Relaxed structures: F-43m CdTe(110) on F-43m ScPtSb(110)

1 cell of CdTe(110) on 1 of ScPtSb(110), with [1-10] along [1-10]; the film is strained by −2.9% and −2.9% in the plane and +3.1% along its normal. The learned potential PET-MAD placed the film on the substrate, for up to three pairs of terminations. DFT then relaxed up to 6 Å on each side of the interface, with the rest of the substrate held and the rest of the film rigid, and the same atoms of each slab alone.

The strained slab of F-43m CdTe(110) alone (10 Cd and 10 Te atoms), relaxed in r2SCAN+rVV10:
20
Lattice="4.482 0 0 0 6.3384 0 0 0 35.84" pbc="T T F"
Te 2.234 6.146 6.986
Cd 4.475 1.17 7.83
Cd 2.232 4.911 9.498
Te 4.473 3.219 9.666
Cd 4.474 1.643 11.974
Te 2.233 6.315 11.974
Te 4.474 3.146 14.352
Cd 2.233 4.813 14.353
Cd 4.474 1.643 16.732
Te 2.233 6.315 16.731
Te 4.474 3.146 19.11
Cd 2.233 4.813 19.111
Cd 4.474 1.643 21.489
Te 2.233 6.315 21.489
Te 4.474 3.146 23.868
Cd 2.233 4.813 23.868
Te 2.231 0.046 26.176
Cd 4.473 1.739 26.341
Cd 2.234 4.334 28.014
Te 4.476 2.972 28.854
